Relaxed point defects in HgSn3SbP (P21/m)

Each is one defect in a periodic cell, named by the atoms that it adds and removes. Nearby atoms may have rearranged, and its site needn't be the most stable one. Unless it was free, the lattice is the bulk crystal's, which may come from another functional.

One interstitial H atom (HHg6P6Sb6Sn18), relaxed in r2SCAN+rVV10 with the lattice free:
37
Lattice="7.2325 -4.0678 -0.0429 -7.1749 -8.0354 -0.0313 2.5414 7.9876 -11.1935" pbc="T T T"
Sn 0.687 0.914 -11.108
Sn 0.666 4.904 -11.045
H -0.174 -2.086 -9.887
P -0.469 2.888 -9.785
P 6.786 2.858 -9.829
P -0.703 -0.779 -9.622
Hg 3.099 -2.95 -9.288
Hg 3.203 0.986 -9.265
Hg 3.183 5.029 -9.222
Sn 1.334 -5.035 -7.71
Sn 5.058 -1.033 -7.715
Sn 5.067 3.035 -7.67
Sn 1.287 3.051 -7.646
Sn 1.266 -0.859 -7.545
Sn -2.261 -0.991 -7.419
Sb -0.394 -3.009 -6.261
Sb 6.752 0.972 -6.28
Sb -0.502 1.08 -6.152
Sb -4.088 -5.045 -5.068
Sb 3.014 -5.077 -4.97
Sb 3.104 -1.033 -5.037
Sn 4.804 -3.093 -3.659
Sn -2.394 -3.017 -3.671
Sn 1.373 -7.196 -3.641
Sn -2.38 -7.048 -3.649
Sn 1.33 -2.956 -3.553
Sn 1.338 0.941 -3.591
Hg -0.519 -9.109 -2.064
Hg -0.491 -5.061 -2.075
Hg -0.514 -1.117 -2.138
P -4.067 -7.054 -1.51
P 3.176 -7.094 -1.541
P 3.149 -3.013 -1.44
Sn 2.052 -9.113 -0.268
Sn 2.036 -5.092 -0.241
Sn 5.517 -3.444 -0.231
Sn 1.943 -1.026 -0.192

One interstitial He atom (HeHg12P12Sb12Sn36), relaxed in r2SCAN+rVV10 with the lattice free:
73
Lattice="4.6564 0 11.2157 7.2181 12.0823 -0.0069 -7.2181 12.0823 0.0069" pbc="T T T"
Sn 5.22 9.061 0.12
Sn -1.935 5.019 0.177
Sn -1.949 9.061 0.167
Sn -1.935 13.103 0.177
Sn 5.26 13.095 0.178
Sn -1.958 17.109 0.185
P -3.088 7.036 1.426
P 4.122 7.05 1.429
P -3.088 11.086 1.426
P 4.122 11.072 1.429
P -3.083 15.099 1.465
P 4.136 15.106 1.458
Hg 0.589 21.143 1.764
Hg 0.558 1.058 2.006
Hg 0.558 17.064 2.006
Hg 0.559 5.056 2.065
Hg 0.553 9.061 2.057
Hg 0.559 13.066 2.065
Sn 5.907 11.129 3.529
Sn -4.762 11.156 3.54
Sn 2.456 19.048 3.533
Sn -1.311 19.075 3.536
Sn 2.457 3.036 3.609
Sn -1.338 7.063 3.599
Sn 2.467 7.058 3.598
Sn -1.338 11.059 3.599
Sn 2.467 11.064 3.598
Sn -1.313 15.075 3.601
Sn 2.457 15.086 3.609
Sn 5.906 15.129 3.594
He 0.633 21.143 4.505
Sb 4.19 5.038 4.996
Sb -3.136 9.061 4.978
Sb 4.23 9.061 4.957
Sb -3.067 13.09 5.027
Sb 4.19 13.084 4.996
Sb 4.151 17.115 5.021
Sb 0.489 7.049 6.19
Sb 0.489 11.073 6.19
Sb 0.494 15.096 6.215
Sb 7.712 15.108 6.208
Sb 7.669 11.179 6.259
Sb 0.451 19.025 6.265
Sn 2.206 5.047 7.603
Sn -1.261 9.061 7.574
Sn 2.211 9.061 7.576
Sn 5.96 9.061 7.589
Sn -1.24 13.084 7.63
Sn 2.206 13.075 7.603
Sn 5.978 17.121 7.623
Sn 2.135 21.143 7.585
Sn 5.944 4.984 7.669
Sn 5.944 13.138 7.669
Sn 9.42 13.118 7.656
Sn 2.202 17.086 7.663
Hg 4.083 19.158 9.133
Hg 4.083 23.129 9.133
Hg 4.087 2.991 9.205
Hg 4.088 7.053 9.167
Hg 4.088 11.069 9.167
Hg 4.087 15.131 9.205
P 0.544 9.061 9.717
P 7.763 17.093 9.745
P 7.699 9.061 9.756
P 0.545 13.111 9.752
P 7.721 13.098 9.785
P 0.503 17.107 9.792
Sn 6.578 7.044 11.04
Sn -0.589 11.084 10.978
Sn 6.578 11.079 11.04
Sn 6.629 19.12 10.971
Sn -0.611 15.09 11.064
Sn 6.607 15.114 11.057

One interstitial B atom (BHg12P12Sb12Sn36), relaxed in r2SCAN+rVV10 with the lattice free:
73
Lattice="4.7114 0 11.1576 7.2817 11.9716 -0.0007 -7.2819 11.9714 0.0006" pbc="T T T"
Sn 0.769 10.973 0.144
Sn -1.951 5.006 0.219
Sn -2 8.911 0.159
Sn -2 13.035 0.159
Sn 5.522 13.06 0.223
Sn -1.951 16.94 0.219
Sn -1.76 20.858 0.223
P 4.155 10.973 1.072
P -3.08 10.973 1.392
P -3.157 6.958 1.485
P 4.211 6.984 1.457
P -3.157 14.989 1.485
P 4.211 14.963 1.457
Hg 0.621 1.007 2.035
Hg 0.577 4.984 2.013
Hg 0.577 16.963 2.013
Hg 0.621 20.94 2.035
Hg 0.573 8.853 2.131
Hg 0.573 13.094 2.131
Sn 2.662 10.973 3.301
Sn -4.763 10.973 3.483
Sn 2.462 3.014 3.591
Sn -1.304 7.026 3.594
Sn 2.493 6.983 3.587
Sn -1.285 10.973 3.579
Sn -1.304 14.921 3.594
Sn 2.492 14.964 3.587
Sn 5.976 14.952 3.625
Sn 2.462 18.932 3.591
Sn -1.306 18.966 3.626
Sn 6.147 10.973 3.727
Sb 4.231 9.015 4.942
Sb 4.231 12.931 4.942
Sb 4.243 4.975 4.996
Sb -3.088 8.986 4.967
Sb -3.088 12.961 4.967
Sb 4.243 16.972 4.996
Sb 0.542 10.973 6.094
Sb 0.524 6.929 6.156
Sb 7.855 10.973 6.166
Sb 7.797 14.932 6.224
Sb 0.524 15.018 6.156
Sb 0.515 18.986 6.225
Sn -1.172 8.981 7.512
Sn 2.27 8.973 7.503
Sn -1.172 12.965 7.512
Sn 2.27 12.974 7.503
Sn 2.284 4.967 7.599
Sn 6.07 5.016 7.616
Sn 9.63 12.981 7.572
Sn 6.07 16.93 7.616
Sn 2.284 16.979 7.599
Sn 2.348 20.937 7.572
Sn 6.129 9.037 7.666
Sn 6.129 12.909 7.666
Hg 4.049 10.973 8.817
Hg 4.243 22.945 9.049
Hg 4.207 2.968 9.116
Hg 4.207 18.978 9.116
Hg 4.175 7.004 9.152
Hg 4.175 14.943 9.152
P 0.551 8.923 9.658
P 7.919 9.253 9.699
P 7.919 12.693 9.699
P 0.551 13.024 9.658
P 7.874 16.824 9.716
P 0.592 17.094 9.716
B 7.734 10.973 10.612
Sn -0.552 10.973 10.928
Sn -0.58 15.058 10.939
Sn 6.702 18.86 10.938
Sn 6.769 7.192 10.992
Sn 6.769 14.754 10.992

One interstitial N atom (Hg12NP12Sb12Sn36), relaxed in r2SCAN+rVV10 with the lattice free:
73
Lattice="4.6915 0 11.1618 7.2856 12.0516 -0.0137 -7.2857 12.0515 0.0137" pbc="T T T"
Sn -2.007 4.991 0.225
Sn 5.291 9.02 0.18
Sn 5.291 13.065 0.18
Sn -2.007 17.094 0.225
P -2.549 11.043 1.293
P 4.158 11.043 1.436
P -3.135 7.029 1.454
P 4.124 7.03 1.467
N -4.166 11.043 1.519
P -3.135 15.056 1.454
P 4.124 15.055 1.467
Hg 0.55 5.015 2.019
Hg 0.584 9.022 2.032
Hg 0.584 13.063 2.032
Hg 0.55 17.07 2.019
Hg 0.45 1.072 2.074
Hg 0.449 21.014 2.074
Sn -4.97 11.043 3.518
Sn 2.454 2.988 3.564
Sn 2.446 6.983 3.617
Sn -1.371 7.054 3.581
Sn -1.266 11.043 3.615
Sn 2.472 11.043 3.585
Sn 5.932 11.043 3.613
Sn -1.371 15.031 3.581
Sn 2.446 15.102 3.617
Sn 5.899 15.104 3.612
Sn -1.386 19.033 3.626
Sn 2.454 19.098 3.564
Sb -3.111 9.096 4.918
Sb -3.111 12.99 4.918
Sb 4.179 4.977 5.005
Sb 4.179 9.016 4.987
Sb 4.179 13.069 4.987
Sb 4.179 17.108 5.005
Sb 0.48 7.037 6.195
Sb 0.576 11.043 6.204
Sb 7.697 11.043 6.213
Sb 0.48 15.048 6.195
Sb 7.754 15.086 6.165
Sb 0.468 19.051 6.178
Sn 2.22 5.036 7.611
Sn 6.033 4.997 7.594
Sn 2.221 9.017 7.604
Sn 6.028 8.984 7.58
Sn -1.24 9.074 7.59
Sn -1.24 13.011 7.59
Sn 2.221 13.069 7.604
Sn 6.028 13.101 7.58
Sn 9.489 13.066 7.555
Sn 2.22 17.049 7.611
Sn 6.033 17.088 7.594
Sn 2.203 21.071 7.568
Hg 4.061 23.094 9.04
Hg 4.12 3.001 9.122
Hg 4.16 6.994 9.083
Hg 4.175 11.043 9.097
Hg 4.16 15.091 9.083
Hg 4.12 19.084 9.122
P 7.814 9.021 9.698
P 7.814 13.064 9.698
P 0.522 17.043 9.722
P 7.807 17.093 9.709
P 0.507 9.082 9.778
P 0.507 13.004 9.778
Sn 6.66 7.011 10.959
Sn -0.786 11.043 10.989
Sn 6.682 11.043 10.964
Sn -0.636 15.042 10.98
Sn 6.66 15.074 10.959
Sn 6.649 19.095 10.967
Sn 2.82 8.842 11.162
Sn 2.82 13.244 11.162

One interstitial O atom (Hg12OP12Sb12Sn36), relaxed in r2SCAN+rVV10 with the lattice free:
73
Lattice="4.6907 0 11.1708 7.2785 12.05 -0.0109 -7.2786 12.0499 0.0109" pbc="T T T"
Sn -1.948 4.987 0.176
Sn -1.96 8.994 0.185
Sn 5.331 9.031 0.165
Sn -1.969 13.034 0.189
Sn 5.524 13.034 0.225
Sn -1.96 17.074 0.185
P -3.118 6.981 1.436
P 4.16 7.036 1.426
P -3.111 11.012 1.442
P 4.177 11.076 1.354
P 4.177 14.992 1.354
P -3.111 15.056 1.442
Hg 0.563 4.998 2.009
Hg 0.563 21.07 2.009
Hg 0.67 0.984 2.144
Hg 0.533 8.974 2.075
Hg 0.497 13.034 2.064
Hg 0.533 17.094 2.075
Sn 2.46 7.027 3.541
Sn 2.476 11.029 3.534
Sn 2.476 15.038 3.534
Sn 2.46 19.041 3.541
Sn 2.496 3.037 3.554
Sn -1.351 6.969 3.556
Sn -4.783 10.981 3.565
Sn -1.329 10.958 3.58
Sn 5.94 11.063 3.565
Sn 5.94 15.005 3.565
Sn -1.329 15.109 3.58
Sn -1.351 19.098 3.556
Sb -3.038 13.034 4.912
Sb 4.124 13.034 4.947
Sb 4.217 5.035 4.98
Sb -3.062 8.983 4.991
Sb 4.197 9.037 4.955
Sb 4.197 17.031 4.955
Sb 0.508 6.982 6.15
Sb 0.529 11.014 6.162
Sb 7.802 11.079 6.227
Sb 7.802 14.989 6.227
Sb 0.529 15.054 6.162
Sb 0.508 19.085 6.15
Sn 6.071 5.02 7.543
Sn 2.248 8.98 7.541
Sn 5.987 13.034 7.542
Sn 9.753 13.034 7.456
Sn 2.248 17.087 7.541
Sn 2.237 4.992 7.59
Sn -1.208 8.998 7.554
Sn 6.049 9.029 7.576
Sn -1.189 13.034 7.556
Sn 2.253 13.034 7.568
Sn 6.049 17.039 7.576
Sn 2.236 21.076 7.59
Hg 4.203 3.038 9.1
Hg 4.152 7.001 9.133
Hg 4.117 11.015 9.118
Hg 4.117 15.053 9.118
Hg 4.152 19.067 9.133
Hg 4.203 23.029 9.1
P 0.571 9.026 9.689
P 7.819 9.017 9.697
P 0.547 13.034 9.713
O 8.822 13.034 9.686
P 0.571 17.042 9.689
P 7.819 17.051 9.697
P 7.223 13.034 9.869
Sn 6.694 6.979 10.933
Sn 6.694 19.089 10.933
Sn -0.596 11.016 10.971
Sn -0.596 15.052 10.971
Sn 6.552 10.836 11.133
Sn 6.552 15.231 11.133

One interstitial F atom (FHg12P12Sb12Sn36), relaxed in r2SCAN+rVV10 with the lattice free:
73
Lattice="4.7402 0 11.2293 7.2568 12.0654 0.0287 -7.2568 12.0654 -0.0287" pbc="T T T"
Sn 2.002 11.032 0.04
Sn -1.978 4.992 0.146
Sn -1.978 17.072 0.146
Sn -1.929 8.946 0.161
Sn 5.302 9.028 0.195
Sn 5.302 13.035 0.195
Sn -1.929 13.117 0.161
P -3.13 6.983 1.432
P -3.032 11.032 1.378
P -3.13 15.081 1.432
P 4.177 7.016 1.477
P 4.177 15.047 1.477
P 4.391 11.032 1.614
Hg 0.6 5.027 2.026
Hg 0.6 17.037 2.026
Hg 0.627 0.984 2.057
Hg 0.621 9.027 2.052
Hg 0.621 13.036 2.052
Hg 0.627 21.079 2.057
Sn -1.32 7.014 3.536
Sn -4.691 11.032 3.546
Sn -1.32 15.049 3.536
Sn -1.287 19.057 3.549
Sn 2.509 3.019 3.62
Sn 2.518 7.025 3.634
Sn -1.251 11.032 3.586
Sn 2.518 15.038 3.634
Sn 5.97 15.072 3.577
Sn 2.509 19.045 3.62
Sn 2.616 11.032 3.654
Sn 6.09 11.032 3.674
Sb 4.229 5.015 5.023
Sb -3.018 9.013 4.977
Sb 4.291 8.994 5.031
Sb -3.018 13.051 4.977
Sb 4.291 13.069 5.031
Sb 4.229 17.049 5.023
Sb 0.416 6.943 6.167
Sb 0.503 11.032 6.192
Sb 0.416 15.12 6.167
Sb 7.841 15.054 6.238
Sb 0.584 19.075 6.209
Sb 7.947 11.032 6.282
Sn 2.193 8.886 7.522
Sn 2.193 13.177 7.522
Sn 2.254 5.048 7.616
Sn -1.219 9.013 7.632
Sn 6.137 9.021 7.632
Sn 6.137 13.042 7.632
Sn -1.219 13.05 7.632
Sn 2.254 17.016 7.616
Sn 6.023 5.084 7.664
Sn 9.547 13.084 7.728
Sn 6.023 16.979 7.664
Sn 2.29 21.045 7.699
Hg 4.045 11.032 8.148
Hg 4.188 3.04 9.181
Hg 4.178 7.109 9.178
Hg 4.178 14.955 9.178
Hg 4.188 19.024 9.181
Hg 4.188 23.097 9.241
P 0.614 9.013 9.731
P 0.614 13.05 9.731
P 7.799 9.055 9.842
P 7.799 13.009 9.842
P 0.571 17.065 9.753
P 7.828 17.064 9.782
F 4.79 11.032 10.512
Sn -0.492 11.032 11.02
Sn -0.558 15.038 10.998
Sn 6.698 19.091 11.027
Sn 6.703 7.002 11.078
Sn 6.703 15.062 11.078

One interstitial C atom (CHg12P12Sb12Sn36), relaxed in r2SCAN+rVV10 with the lattice free:
73
Lattice="4.7089 0.0001 11.1234 7.2895 11.9516 -0.0061 -7.2898 11.9514 0.0061" pbc="T T T"
Sn -2.008 5.003 0.227
Sn -2.055 8.862 0.184
Sn 0.796 10.954 0.153
Sn -2.055 13.045 0.184
Sn 5.542 13.062 0.203
Sn -2.009 16.904 0.227
Sn -1.748 20.796 0.209
P 4.117 10.954 0.965
P -3.11 10.953 1.387
P -3.233 6.934 1.506
P 4.193 6.987 1.455
P 4.193 14.921 1.455
P -3.233 14.973 1.506
Hg 0.592 0.989 2.036
Hg 0.531 4.977 2.006
Hg 0.531 16.93 2.006
Hg 0.592 20.918 2.036
Hg 0.505 8.815 2.111
Hg 0.505 13.092 2.111
Sn 2.622 10.954 3.232
Sn -4.801 10.953 3.457
Sn 2.396 2.99 3.616
Sn -1.36 6.99 3.597
Sn 2.458 6.98 3.57
Sn -1.303 10.954 3.567
Sn -1.36 14.917 3.597
Sn 2.458 14.927 3.57
Sn 2.396 18.917 3.616
Sn 6.071 10.954 3.683
Sn 5.957 14.914 3.652
Sn -1.333 18.945 3.658
Sb 4.18 9.012 4.927
Sb 4.18 12.895 4.927
Sb 4.188 4.978 4.996
Sb -3.124 8.974 4.958
Sb -3.124 12.933 4.958
Sb 4.188 16.929 4.996
Sb 0.494 6.898 6.13
Sb 0.503 10.954 6.093
Sb 7.801 10.954 6.093
Sb 0.493 15.009 6.13
Sb 7.769 14.875 6.263
Sb 0.479 18.984 6.269
Sn -1.193 8.935 7.487
Sn 2.24 8.955 7.497
Sn 9.644 12.882 7.529
Sn -1.193 12.972 7.487
Sn 2.24 12.952 7.497
Sn 2.355 20.977 7.535
Sn 2.246 4.949 7.594
Sn 6.021 4.995 7.595
Sn 6.021 16.913 7.595
Sn 2.246 16.958 7.594
Sn 6.101 9.064 7.682
Sn 6.101 12.843 7.682
Hg 4.005 10.954 8.831
Hg 4.263 22.905 9.033
Hg 4.158 2.948 9.078
Hg 4.146 6.988 9.129
Hg 4.146 14.919 9.129
Hg 4.158 18.959 9.078
P 0.51 8.879 9.644
P 0.51 13.028 9.644
P 7.915 9.336 9.698
P 7.915 12.571 9.698
P 7.83 16.759 9.694
P 0.54 17.1 9.7
C 7.691 10.954 10.596
Sn -0.589 10.954 10.89
Sn -0.642 15.064 10.918
Sn 6.648 18.795 10.912
Sn 6.735 7.229 10.982
Sn 6.735 14.678 10.982

One interstitial Cl atom (ClHg12P12Sb12Sn36), relaxed in r2SCAN+rVV10 with the lattice free:
73
Lattice="4.7544 0.0255 11.1915 7.3102 12.0436 0.0457 -7.3605 12.0727 0.0295" pbc="T T T"
Hg -0.026 3.797 0.05
Sn 5.213 13.03 0.145
Sn -1.999 9.014 0.216
Sn -2.474 4.998 0.276
Sn 5.349 8.977 0.251
Sn -1.898 12.921 0.318
Sn -1.886 17.046 0.319
P 4.236 6.957 1.538
P -3.215 7.08 1.538
P -3.187 10.974 1.532
P 4.198 10.993 1.487
P 3.988 14.942 1.573
P -3.027 14.986 1.571
Hg 0.57 8.983 2.061
Hg 0.531 21.119 2.084
Hg 0.539 12.972 2.178
Hg 0.577 17.04 2.191
Cl 0.79 0.999 2.409
Hg 0.67 5.007 2.622
Sn -1.371 7.032 3.596
Sn 5.969 10.926 3.6
Sn -1.397 10.963 3.638
Sn 2.512 10.976 3.602
Sn 5.88 15.057 3.631
Sn 2.621 2.982 3.679
Sn 2.545 7.035 3.699
Sn -4.856 10.917 3.695
Sn 2.396 14.961 3.728
Sn -1.349 19.096 3.707
Sn 2.372 19.129 3.696
Sn -1.261 15.047 3.86
Sb 4.262 12.975 5.013
Sb 4.141 17.064 4.991
Sb 4.326 5.032 5.131
Sb -3.052 8.954 5.105
Sb 4.242 9.012 5.098
Sb -3.125 12.974 5.08
Sb 0.484 7.038 6.204
Sb 0.538 11.007 6.207
Sb 7.761 10.957 6.238
Sb 7.803 14.988 6.204
Sb 0.531 19.069 6.279
Sb 0.494 15.029 6.377
Sn 5.952 17.007 7.474
Sn 2.113 5.009 7.612
Sn 9.495 12.913 7.631
Sn 2.324 12.959 7.61
Sn 2.326 17.07 7.633
Sn 6.141 5.043 7.694
Sn -1.223 9.039 7.665
Sn 2.259 9.035 7.668
Sn 6.088 8.957 7.704
Sn -1.186 12.927 7.681
Sn 6.033 13 7.652
Sn 2.219 21.076 7.695
Hg 4.128 2.904 8.498
Hg 4.128 6.93 9.211
Hg 4.201 10.977 9.213
Hg 4.12 15.023 9.179
Hg 4.183 19.089 9.164
Hg 4.136 23.105 9.281
P 0.561 8.977 9.782
P 7.889 8.972 9.807
P 0.631 12.883 9.756
P 7.789 13.011 9.783
P 7.683 17.016 9.772
P 0.718 17.148 9.779
Sn -0.088 15.015 10.937
Sn 6.699 10.964 11.045
Sn 6.546 14.975 11.045
Sn 6.796 6.966 11.124
Sn -0.625 10.93 11.063
Sn 6.6 19.08 11.075
